Relaxed structures from a DFT study of N at the Σ5 (001) twist grain boundary in fcc Rh

They can include metastable forms and reference structures, such as a clean host or a free molecule. Learned potentials proposed many of the starting structures, and made any amorphous part.

A periodic cell (NRh150), relaxed in r2SCAN with the first 20 atoms held:
151
Lattice="6.0093 6.0093 0 -6.0093 6.0093 0 -1.7949 2.9904 29.013" pbc="T T T"
Rh 1.199 3.612 0.053
Rh 1.199 9.621 0.053
Rh -1.803 6.61 1.849
Rh 4.206 6.611 1.849
Rh 0.623 1.818 2.097
Rh -0.586 4.186 2.097
Rh -4.228 5.393 2.096
Rh 1.781 5.392 2.096
Rh 0.623 7.827 2.097
Rh -3.02 9.035 2.098
Rh 2.989 9.035 2.098
Rh -0.586 10.195 2.097
Rh -1.814 4.178 28.816
Rh -4.18 5.386 28.814
Rh -3.021 7.82 28.818
Rh 2.988 7.82 28.818
Rh -5.389 9.029 28.817
Rh 0.62 9.029 28.817
Rh -1.814 10.187 28.816
Rh -4.18 11.394 28.814
Rh -1.204 2.388 3.907
Rh 1.206 3.604 3.947
Rh -2.399 4.82 3.909
Rh 3.611 4.82 3.909
Rh -0.011 6.01 3.91
Rh -3.593 7.204 3.909
Rh 2.416 7.203 3.909
Rh -1.205 8.398 3.906
Rh 1.205 9.613 3.947
Rh -0.011 12.018 3.909
Rh 0.604 1.79 5.815
Rh -0.605 4.204 5.814
Rh -4.201 5.41 5.821
Rh 1.809 5.411 5.821
Rh -1.8 6.605 5.816
Rh 4.212 6.604 5.816
Rh 0.602 7.799 5.814
Rh -2.994 9.007 5.816
Rh 3.016 9.006 5.814
Rh -0.606 10.212 5.816
Rh -1.189 2.396 7.705
Rh 1.201 3.601 7.713
Rh -2.406 4.794 7.708
Rh 0.004 6.003 7.71
Rh -3.595 7.21 7.712
Rh 2.416 7.209 7.711
Rh -1.192 8.406 7.709
Rh 1.201 9.607 7.713
Rh -2.405 10.804 7.712
Rh 0.006 12.011 7.711
Rh -0.595 4.202 9.607
Rh -4.197 5.399 9.607
Rh 1.807 5.401 9.607
Rh -1.798 6.589 9.601
Rh 4.213 6.598 9.601
Rh -5.396 7.802 9.608
Rh 0.618 7.799 9.604
Rh -3.007 9.006 9.609
Rh 3.008 9.007 9.605
Rh -0.592 10.214 9.607
Rh -1.195 2.399 11.485
Rh 1.205 3.609 11.514
Rh -2.405 4.798 11.523
Rh 0.017 5.991 11.516
Rh -3.608 7.176 11.51
Rh 2.409 7.192 11.514
Rh -1.189 8.386 11.465
Rh 1.227 9.609 11.506
Rh -2.407 10.819 11.505
Rh 0.026 12.01 11.51
Rh -1.784 6.602 13.336
Rh 4.238 6.62 13.315
Rh 0.606 7.815 13.332
Rh -2.989 8.972 13.274
Rh -0.595 10.185 13.27
Rh -0.616 4.182 13.352
Rh -5.414 7.829 13.352
Rh 3.024 8.986 13.354
Rh -4.201 5.399 13.594
Rh 1.8 5.4 13.561
Rh -1.199 8.337 15.337
Rh -1.195 2.405 15.395
Rh -3.727 9.603 15.579
Rh 0.068 10.855 15.612
Rh -2.44 12.071 15.632
Rh -0.007 4.86 15.654
Rh -2.444 5.985 15.658
Rh -4.8 7.197 15.672
Rh 1.215 7.204 15.659
Rh 2.387 9.617 15.661
N -1.818 10.177 15.695
Rh -1.806 4.199 17.482
Rh -4.221 5.399 17.526
Rh 1.763 5.426 17.547
Rh -0.621 6.633 17.49
Rh -3.018 7.796 17.512
Rh 3.017 7.818 17.498
Rh -5.427 9.027 17.491
Rh 0.619 8.998 17.519
Rh -0.599 12.666 17.52
Rh -1.805 10.204 17.624
Rh -1.21 2.414 19.412
Rh -0.019 4.806 19.406
Rh -2.398 6.01 19.405
Rh -4.815 7.222 19.409
Rh 1.194 7.219 19.415
Rh -1.199 8.397 19.421
Rh -3.624 9.609 19.412
Rh 2.409 9.617 19.413
Rh 0.006 10.826 19.423
Rh -2.406 12.045 19.417
Rh -1.81 4.209 21.305
Rh -4.21 5.41 21.305
Rh 1.798 5.412 21.31
Rh -0.6 6.611 21.309
Rh -3.009 7.804 21.308
Rh 3.004 7.809 21.309
Rh -5.412 9.023 21.304
Rh 0.599 9.018 21.31
Rh -1.812 10.218 21.303
Rh -0.595 12.627 21.316
Rh 0.005 4.805 23.205
Rh -2.403 6.004 23.205
Rh -4.808 7.217 23.204
Rh 1.2 7.217 23.204
Rh -7.22 8.413 23.203
Rh -1.209 8.413 23.199
Rh -3.607 9.612 23.201
Rh 2.401 9.616 23.203
Rh 0.003 10.818 23.204
Rh -2.405 12.012 23.203
Rh -1.793 4.206 25.096
Rh -4.208 5.415 25.099
Rh -0.6 6.608 25.096
Rh -3.002 7.803 25.095
Rh 3.006 7.802 25.096
Rh -5.416 9.008 25.099
Rh 0.593 9.01 25.097
Rh -1.794 10.214 25.097
Rh -4.207 11.422 25.098
Rh -0.602 12.617 25.095
Rh -0.001 4.817 27.006
Rh -2.388 6.009 27.004
Rh -4.82 7.202 27.005
Rh 1.191 7.202 27.004
Rh -7.206 8.394 27.006
Rh -1.195 8.395 27.006
Rh -3.603 9.609 26.967
Rh 2.406 9.61 26.967
Rh -0.001 10.826 27.006
Rh -2.389 12.018 27.004

A slab (NRh150), relaxed in r2SCAN with the first 20 atoms held:
151
Lattice="6.0093 6.0093 0 -6.0093 6.0093 0 0 0 39.71" pbc="T T F"
Rh 0.605 3.029 19.661
Rh -1.831 4.188 19.656
Rh 4.178 4.187 19.656
Rh -4.195 5.39 19.652
Rh 1.814 5.39 19.652
Rh -3.036 7.826 19.664
Rh 2.973 7.825 19.664
Rh 0.605 9.038 19.661
Rh -0.605 6.606 19.913
Rh 5.404 6.606 19.913
Rh -3.582 3.59 21.702
Rh 2.427 3.589 21.702
Rh -1.147 4.804 21.945
Rh -2.357 7.175 21.948
Rh 3.652 7.175 21.948
Rh -1.147 10.813 21.945
Rh 0.012 2.368 21.956
Rh -4.791 6.016 21.954
Rh 1.218 6.016 21.954
Rh 0.012 8.377 21.956
N 0.596 2.999 5.742
Rh 1.194 1.202 6.41
Rh -1.199 2.402 6.411
Rh 2.394 3.595 6.412
Rh 0.002 4.797 6.409
Rh -3.61 3.609 6.492
Rh -2.406 6.004 6.493
Rh 3.603 6.003 6.49
Rh 1.208 7.206 6.489
Rh -1.205 8.397 6.492
Rh -0.013 10.811 6.489
Rh -1.826 4.209 8.324
Rh 4.187 4.194 8.297
Rh -4.218 5.418 8.299
Rh 1.808 5.424 8.324
Rh -0.597 6.589 8.299
Rh 5.395 6.584 8.324
Rh -2.989 7.799 8.324
Rh 3.017 7.814 8.298
Rh 0.598 9.008 8.304
Rh 0.598 2.999 8.385
Rh -1.208 2.396 10.212
Rh 2.403 3.603 10.211
Rh -0.008 4.804 10.212
Rh -2.408 6.005 10.216
Rh 3.602 6.006 10.217
Rh -4.81 7.202 10.212
Rh 1.185 7.205 10.22
Rh -1.205 8.42 10.22
Rh 2.4 9.598 10.218
Rh 0.007 10.812 10.22
Rh 0.595 3 12.127
Rh -1.808 4.204 12.126
Rh -4.214 5.406 12.123
Rh 1.799 5.406 12.126
Rh -0.604 6.605 12.128
Rh 5.402 6.605 12.131
Rh -3.008 7.805 12.126
Rh 3.001 7.809 12.124
Rh 0.595 9.009 12.121
Rh -1.808 10.209 12.124
Rh 1.197 1.204 14.024
Rh -1.213 2.399 14.025
Rh 2.397 3.603 14.021
Rh -0.001 4.804 14.025
Rh -2.41 5.999 14.02
Rh 3.599 5.999 14.02
Rh 1.194 7.213 14.027
Rh -1.214 8.411 14.027
Rh 2.398 9.609 14.024
Rh 0.002 10.814 14.027
Rh 0.585 2.999 15.921
Rh -1.803 4.206 15.923
Rh -4.216 5.413 15.925
Rh 1.794 5.414 15.924
Rh -0.609 6.609 15.923
Rh 5.4 6.608 15.923
Rh -3.01 7.801 15.924
Rh 2.999 7.802 15.925
Rh 0.585 9.008 15.923
Rh -1.802 10.214 15.923
Rh 1.181 1.197 17.841
Rh -1.206 2.389 17.84
Rh 2.393 3.603 17.8
Rh -0.013 4.817 17.837
Rh -2.398 6.012 17.838
Rh 3.61 6.012 17.837
Rh 1.182 7.206 17.842
Rh -1.207 8.399 17.841
Rh 2.394 9.612 17.801
Rh -0.014 10.828 17.838
Rh -0.571 0.582 23.81
Rh -1.785 2.992 23.771
Rh 0.644 4.187 23.772
Rh -2.977 5.38 23.771
Rh 3.032 5.379 23.771
Rh -0.571 6.592 23.81
Rh -4.172 7.808 23.774
Rh 1.838 7.808 23.774
Rh -1.785 9.001 23.771
Rh 0.644 10.196 23.772
Rh 0.031 2.395 25.685
Rh -3.574 3.589 25.686
Rh 2.435 3.589 25.686
Rh -1.174 4.783 25.685
Rh -4.77 5.99 25.685
Rh 1.24 5.99 25.685
Rh -2.38 7.196 25.686
Rh 3.629 7.196 25.685
Rh 0.031 8.404 25.685
Rh -1.174 10.792 25.685
Rh -0.571 0.584 27.584
Rh -1.773 2.982 27.581
Rh 0.631 4.196 27.581
Rh -2.969 5.392 27.581
Rh 3.04 5.392 27.581
Rh -0.571 6.594 27.584
Rh -4.182 7.796 27.581
Rh 1.827 7.796 27.581
Rh -1.773 8.991 27.581
Rh 0.631 10.205 27.581
Rh 0.03 2.388 29.493
Rh -3.576 3.589 29.489
Rh 2.434 3.589 29.489
Rh -1.172 4.79 29.493
Rh -4.777 5.993 29.493
Rh 1.233 5.993 29.493
Rh -2.375 7.195 29.493
Rh 3.635 7.195 29.493
Rh 0.03 8.397 29.493
Rh -1.172 10.8 29.493
Rh -0.571 0.584 31.399
Rh -1.773 2.989 31.397
Rh 0.63 4.189 31.397
Rh -2.976 5.392 31.397
Rh 3.033 5.392 31.397
Rh -0.571 6.594 31.399
Rh -4.176 7.796 31.397
Rh 1.834 7.796 31.397
Rh -1.773 8.999 31.397
Rh 0.63 10.198 31.397
Rh 0.03 2.387 33.219
Rh -3.576 3.589 33.22
Rh 2.433 3.589 33.22
Rh -1.172 4.791 33.219
Rh -4.778 5.992 33.219
Rh 1.231 5.992 33.219
Rh -2.374 7.195 33.219
Rh 3.636 7.195 33.219
Rh 0.03 8.397 33.219
Rh -1.172 10.8 33.219

A slab (NRh149), relaxed in r2SCAN with the first 20 atoms held:
150
Lattice="6.0093 6.0093 0 -6.0093 6.0093 0 0 0 39.71" pbc="T T F"
Rh 0.605 3.029 19.661
Rh -1.831 4.188 19.656
Rh 4.178 4.187 19.656
Rh -4.195 5.39 19.652
Rh 1.814 5.39 19.652
Rh -3.036 7.826 19.664
Rh 2.973 7.825 19.664
Rh 0.605 9.038 19.661
Rh -0.605 6.606 19.913
Rh 5.404 6.606 19.913
Rh -3.582 3.59 21.702
Rh 2.427 3.589 21.702
Rh -1.147 4.804 21.945
Rh -2.357 7.175 21.948
Rh 3.652 7.175 21.948
Rh -1.147 10.813 21.945
Rh 0.012 2.368 21.956
Rh -4.791 6.016 21.954
Rh 1.218 6.016 21.954
Rh 0.012 8.377 21.956
Rh 1.187 1.204 6.486
Rh -1.216 2.406 6.486
Rh 2.39 3.608 6.486
Rh -0.014 4.809 6.486
Rh -2.417 6.012 6.486
Rh 3.592 6.012 6.486
Rh 1.188 7.213 6.486
Rh -1.216 8.415 6.486
Rh 2.39 9.617 6.486
Rh -0.014 10.819 6.486
Rh 0.588 3.006 8.308
Rh -1.817 4.209 8.308
Rh 4.192 4.209 8.307
Rh -4.22 5.41 8.308
Rh 1.789 5.41 8.308
Rh -0.615 6.612 8.308
Rh 5.395 6.612 8.308
Rh -3.018 7.814 8.308
Rh 2.991 7.814 8.308
Rh 0.588 9.016 8.308
Rh 1.188 1.202 10.215
Rh -1.214 2.405 10.215
Rh 2.39 3.607 10.214
Rh -0.014 4.809 10.215
Rh -2.417 6.012 10.215
Rh 3.593 6.012 10.215
Rh 1.188 7.212 10.215
Rh -1.215 8.415 10.215
Rh 2.39 9.617 10.214
Rh -0.014 10.818 10.215
Rh 0.587 3.006 12.123
Rh -1.815 4.208 12.123
Rh 4.194 4.208 12.123
Rh -4.22 5.411 12.123
Rh 1.79 5.411 12.123
Rh -0.614 6.612 12.128
Rh 5.395 6.612 12.128
Rh -3.017 7.813 12.123
Rh 2.992 7.813 12.123
Rh 0.587 9.015 12.124
Rh 1.19 1.209 14.023
Rh -1.22 2.404 14.023
Rh 2.391 3.607 14.02
Rh -0.007 4.809 14.023
Rh -2.416 6.004 14.023
Rh 3.593 6.004 14.023
Rh 1.19 7.218 14.022
Rh -1.22 8.414 14.023
Rh 2.391 9.616 14.02
Rh -0.007 10.819 14.023
Rh 0.581 3.003 15.922
Rh -1.807 4.208 15.921
Rh 4.203 4.208 15.921
Rh -4.22 5.417 15.923
Rh 1.789 5.417 15.923
Rh -0.613 6.611 15.921
Rh 5.396 6.611 15.921
Rh -3.014 7.805 15.922
Rh 2.995 7.805 15.922
Rh 0.581 9.012 15.921
Rh 1.178 1.199 17.841
Rh -1.209 2.392 17.839
Rh 2.392 3.604 17.799
Rh -0.015 4.82 17.836
Rh -2.401 6.014 17.838
Rh 3.609 6.014 17.838
Rh 1.178 7.208 17.84
Rh -1.209 8.401 17.839
Rh 2.392 9.613 17.8
Rh -0.015 10.829 17.836
Rh -0.569 0.583 23.812
Rh -1.784 2.991 23.768
Rh 0.647 4.185 23.772
Rh -2.977 5.377 23.77
Rh 3.034 5.382 23.771
Rh -0.57 6.591 23.811
Rh -4.17 7.805 23.774
Rh 1.837 7.809 23.775
Rh -1.786 9.002 23.767
Rh 0.642 10.196 23.771
Rh 0.036 2.395 25.686
Rh -3.576 3.589 25.686
Rh 2.44 3.588 25.69
Rh -1.173 4.78 25.684
Rh -4.768 5.99 25.686
Rh 1.241 5.989 25.685
Rh -2.379 7.192 25.685
Rh 3.63 7.197 25.685
Rh 0.031 8.404 25.686
Rh -1.172 10.794 25.686
Rh -0.566 0.59 27.596
Rh -1.767 2.985 27.581
Rh 0.637 4.194 27.58
Rh -2.966 5.377 27.585
Rh 3.039 5.395 27.586
Rh -0.568 6.592 27.585
Rh -4.169 7.789 27.588
Rh 1.828 7.802 27.58
Rh -1.771 8.989 27.581
Rh 0.623 10.203 27.588
Rh 0.02 2.385 29.484
Rh -3.571 3.588 29.482
Rh 2.437 3.593 29.488
Rh -1.163 4.799 29.51
Rh -4.773 5.999 29.495
Rh 1.242 5.992 29.511
Rh -2.375 7.195 29.498
Rh 3.631 7.188 29.487
Rh 0.028 8.381 29.511
Rh -1.162 10.796 29.486
Rh -0.578 0.581 31.382
Rh -1.754 3.008 31.39
Rh 0.659 4.194 31.391
Rh -2.997 5.371 31.371
Rh 3.002 5.418 31.416
Rh -0.535 6.583 31.403
Rh -4.166 7.789 31.367
Rh 1.865 7.779 31.403
Rh -1.792 9.027 31.377
Rh 0.617 10.165 31.385
Rh 0.064 2.388 33.199
Rh -3.569 3.581 33.205
Rh 2.419 3.593 33.196
Rh -4.797 5.96 33.201
Rh 3.682 7.215 33.198
Rh -1.193 10.805 33.2
Rh -1.152 4.751 33.295
Rh -2.509 7.237 33.328
Rh 0.072 8.42 33.293
N -0.714 6.641 33.431

A slab (NRh149), relaxed in r2SCAN with the first 20 atoms held:
150
Lattice="6.0093 6.0093 0 -6.0093 6.0093 0 0 0 39.71" pbc="T T F"
Rh 0.605 3.029 19.661
Rh -1.831 4.188 19.656
Rh 4.178 4.187 19.656
Rh -4.195 5.39 19.652
Rh 1.814 5.39 19.652
Rh -3.036 7.826 19.664
Rh 2.973 7.825 19.664
Rh 0.605 9.038 19.661
Rh -0.605 6.606 19.913
Rh 5.404 6.606 19.913
Rh -3.582 3.59 21.702
Rh 2.427 3.589 21.702
Rh -1.147 4.804 21.945
Rh -2.357 7.175 21.948
Rh 3.652 7.175 21.948
Rh -1.147 10.813 21.945
Rh 0.012 2.368 21.956
Rh -4.791 6.016 21.954
Rh 1.218 6.016 21.954
Rh 0.012 8.377 21.956
Rh 1.192 1.201 6.487
Rh -1.212 2.402 6.487
Rh 2.394 3.604 6.487
Rh -0.01 4.806 6.487
Rh -2.413 6.008 6.487
Rh 3.596 6.008 6.487
Rh 1.192 7.21 6.487
Rh -1.212 8.412 6.487
Rh 2.394 9.614 6.487
Rh -0.01 10.816 6.487
Rh 0.592 3.003 8.308
Rh -1.813 4.206 8.308
Rh 4.196 4.206 8.308
Rh -4.216 5.407 8.309
Rh 1.793 5.407 8.309
Rh -0.611 6.609 8.309
Rh 5.399 6.609 8.309
Rh -3.014 7.811 8.309
Rh 2.995 7.811 8.309
Rh 0.592 9.013 8.308
Rh 1.192 1.199 10.216
Rh -1.211 2.403 10.216
Rh 2.394 3.604 10.214
Rh -0.011 4.806 10.216
Rh -2.413 6.009 10.216
Rh 3.596 6.01 10.216
Rh 1.192 7.209 10.216
Rh -1.211 8.412 10.216
Rh 2.394 9.614 10.214
Rh -0.011 10.815 10.216
Rh 0.59 3.004 12.124
Rh -1.812 4.205 12.124
Rh 4.197 4.205 12.124
Rh -4.216 5.408 12.124
Rh 1.793 5.408 12.124
Rh -0.611 6.609 12.128
Rh 5.399 6.609 12.129
Rh -3.014 7.81 12.124
Rh 2.995 7.81 12.124
Rh 0.59 9.013 12.124
Rh 1.192 1.207 14.023
Rh -1.217 2.402 14.024
Rh 2.393 3.605 14.02
Rh -0.004 4.807 14.023
Rh -2.414 6.002 14.023
Rh 3.596 6.002 14.023
Rh 1.192 7.216 14.023
Rh -1.217 8.412 14.023
Rh 2.394 9.614 14.02
Rh -0.004 10.817 14.023
Rh 0.582 3.001 15.922
Rh -1.805 4.207 15.921
Rh 4.205 4.207 15.921
Rh -4.218 5.416 15.923
Rh 1.791 5.416 15.923
Rh -0.611 6.61 15.921
Rh 5.398 6.61 15.921
Rh -3.013 7.804 15.923
Rh 2.997 7.804 15.923
Rh 0.583 9.011 15.922
Rh 1.179 1.198 17.841
Rh -1.208 2.391 17.84
Rh 2.393 3.603 17.8
Rh -0.014 4.819 17.836
Rh -2.4 6.013 17.838
Rh 3.61 6.013 17.838
Rh 1.179 7.207 17.841
Rh -1.208 8.4 17.839
Rh 2.393 9.613 17.8
Rh -0.014 10.829 17.837
Rh -0.57 0.583 23.81
Rh -1.784 2.991 23.768
Rh 0.647 4.186 23.772
Rh -2.977 5.378 23.769
Rh 3.034 5.382 23.772
Rh -0.571 6.591 23.812
Rh -4.172 7.806 23.774
Rh 1.836 7.809 23.774
Rh -1.788 9.001 23.767
Rh 0.642 10.196 23.77
Rh 0.033 2.395 25.684
Rh -3.577 3.59 25.686
Rh 2.438 3.588 25.695
Rh -1.174 4.78 25.684
Rh -4.769 5.992 25.685
Rh 1.241 5.989 25.686
Rh -2.381 7.193 25.686
Rh 3.629 7.196 25.683
Rh 0.03 8.405 25.685
Rh -1.172 10.795 25.683
Rh -0.567 0.588 27.598
Rh -1.771 2.979 27.578
Rh 0.636 4.193 27.582
Rh -2.97 5.377 27.585
Rh 3.039 5.399 27.588
Rh -0.57 6.593 27.58
Rh -4.173 7.788 27.592
Rh 1.827 7.804 27.582
Rh -1.772 8.994 27.581
Rh 0.622 10.209 27.583
Rh 0.005 2.392 29.483
Rh -3.575 3.588 29.493
Rh 2.436 3.594 29.49
Rh -1.175 4.788 29.496
Rh -4.775 6.004 29.496
Rh 1.24 5.994 29.5
Rh -2.375 7.197 29.489
Rh 3.63 7.183 29.49
Rh 0.034 8.398 29.499
Rh -1.157 10.795 29.495
Rh -0.548 6.588 31.322
Rh -0.577 0.582 31.387
Rh -1.762 3.018 31.409
Rh 0.642 4.218 31.394
Rh -2.986 5.383 31.377
Rh 3.005 5.405 31.418
Rh -4.176 7.801 31.364
Rh 1.844 7.77 31.413
Rh -1.782 9.007 31.376
Rh 0.626 10.159 31.414
Rh 0.053 2.408 33.193
Rh -3.566 3.576 33.206
Rh 2.415 3.58 33.189
Rh -4.789 5.976 33.195
Rh 3.676 7.211 33.196
Rh -1.184 10.786 33.197
Rh -1.043 4.91 33.303
Rh -2.458 7.229 33.326
Rh 0.072 8.233 33.306
N -0.783 6.671 33.975
